Relaxed point defects in RuBe2H6 (R-3)

Each is one defect in a periodic cell, named by the atoms that it adds and removes. Nearby atoms may have rearranged, and its site needn't be the most stable one. Unless it was free, the lattice is the bulk crystal's, which may come from another functional.

One Ru vacancy (Be28H84Ru13), relaxed in r2SCANh:
125
Lattice="-8.3053 -7.1926 0 10.3816 -3.5963 0 -24.9159 -4.7951 9.2829" pbc="T T T"
Be -0.026 -4.859 0.035
Ru 2.046 -3.732 0.007
Ru 0.027 -7.389 0.104
Ru -4.301 -7.256 0.128
Ru 4.202 -7.173 0.067
Be 2.042 -6.062 0.073
Be 6.32 -6.034 0.058
Be -4.115 -4.822 0.111
Ru -2.068 -3.713 0.055
Be -2.079 -6.077 0.201
Be 2.244 -8.37 0.257
Be -6.213 -5.849 0.34
Be -0.164 -9.742 0.395
Be 2.08 -1.433 0.356
H -7.588 -8.345 0.728
H -7.623 -6.082 0.719
H -9.636 -7.211 0.758
H -1.281 -2.381 0.91
H 4.835 -6.004 1.049
H 2.737 -4.818 1.033
H 6.771 -4.824 1.015
H 4.856 -3.654 0.994
H 0.745 -8.557 1.116
H -3.588 -8.453 1.076
H -1.337 -7.324 1.112
H 2.886 -7.123 1.125
H 0.711 -6.22 1.106
H -1.358 -4.8 1.138
H 0.766 -3.858 1.058
H -3.345 -3.555 1.146
H 2.681 -2.659 1.139
H -1.551 -9.781 1.15
H -5.625 -7.236 1.176
H -3.533 -6.146 1.151
H -5.501 -4.65 1.185
H -6.886 -11.989 3.583
H -13.107 -10.684 3.605
H -8.96 -10.67 3.598
H -15.284 -9.536 3.578
H -11.128 -9.54 3.599
H -6.985 -9.534 3.59
H -13.098 -8.4 3.575
H -8.957 -8.389 3.601
H -4.813 -8.375 3.58
H -15.183 -7.072 3.553
H -11.029 -7.077 3.592
H -6.885 -7.075 3.599
H -2.728 -7.07 3.594
H -13.199 -5.92 3.563
H -9.049 -5.939 3.603
H -4.9 -5.933 3.607
H -0.749 -5.936 3.601
H -11.026 -4.789 3.599
H -6.88 -4.79 3.608
H -2.726 -4.791 3.605
H -8.959 -3.489 3.598
Ru -10.373 -13.128 4.637
Be -14.525 -10.732 4.644
Be -10.371 -10.731 4.618
Ru -16.601 -9.53 4.621
Ru -12.45 -9.534 4.632
Ru -8.296 -9.531 4.635
Be -18.678 -8.332 4.647
Be -14.524 -8.337 4.578
Be -6.22 -8.334 4.64
Be -16.603 -7.134 4.604
Be -12.444 -7.136 4.601
Be -8.298 -7.136 4.631
Be -4.143 -7.132 4.615
Ru -14.522 -5.931 4.595
Ru -10.373 -5.937 4.633
Ru -6.223 -5.936 4.638
Be -12.448 -4.734 4.633
Be -10.372 -3.535 4.627
Be -12.449 -11.928 4.661
Be -10.372 -8.336 4.65
Be -8.297 -4.734 4.657
H -15.936 -8.375 5.637
H -13.838 -7.082 5.593
H -15.836 -5.945 5.638
H -13.868 -4.803 5.65
H -18.019 -11.989 5.674
H -13.868 -11.991 5.681
H -20.096 -10.678 5.67
H -15.941 -10.663 5.67
H -11.795 -10.669 5.679
H -22.074 -9.532 5.675
H -17.913 -9.528 5.666
H -13.774 -9.52 5.663
H -9.613 -9.531 5.675
H -20.092 -8.391 5.674
H -11.793 -8.386 5.664
H -7.631 -8.394 5.674
H -18.016 -7.08 5.668
H -9.721 -7.08 5.674
H -5.563 -7.086 5.67
H -11.696 -5.932 5.663
H -7.541 -5.938 5.676
H -14.728 -7.209 7.455
H -14.712 -7.846 7.842
H -21.357 -10.909 8.236
H -23.5 -9.68 8.247
H -19.374 -9.545 8.176
H -21.577 -8.376 8.209
H -19.344 -7.253 8.231
H -23.587 -12.217 8.346
H -19.413 -12.026 8.317
H -17.308 -11.009 8.282
H -15.228 -9.669 8.291
H -27.658 -9.636 8.349
H -25.723 -8.662 8.253
H -17.33 -8.498 8.287
H -23.625 -7.343 8.282
H -17.245 -6.088 8.334
H -21.381 -13.164 8.361
H -27.877 -12.048 8.376
H -25.554 -11.044 8.367
H -29.864 -10.906 8.396
H -21.653 -5.918 8.362
Be -20.771 -9.635 9.178
Be -16.411 -9.507 9.177
Be -24.882 -6.987 9.19
Be -27.048 -13.255 9.257
Ru -18.744 -8.455 9.269
Be -20.797 -7.281 9.26
